Relaxed surfaces of HfGe2 (P4/nmm)

Miller indices refer to the conventional cell with roughly a = 3.7 Å, c = 8.0 Å. A slab's termination, or an adsorbate's site, needn't be the most stable one. Unless it was free, the lattice is the bulk crystal's, which may come from another functional.

A (001) slab (8 Ge and 4 Hf atoms), relaxed in r2SCAN with the first 4 atoms held:
12
Lattice="3.6057 0 0 0 3.6057 0 0 0 30.7311" pbc="T T F"
Hf 2.704 2.704 13.254
Ge 0.901 0.901 14.643
Ge 2.704 2.704 16.088
Hf 0.901 0.901 17.477
Ge 2.704 2.704 8.143
Hf 0.901 0.901 8.849
Ge 2.704 0.901 11.097
Ge 0.901 2.704 11.097
Ge 2.704 0.901 19.634
Ge 0.901 2.704 19.634
Hf 2.704 2.704 21.882
Ge 0.901 0.901 22.588
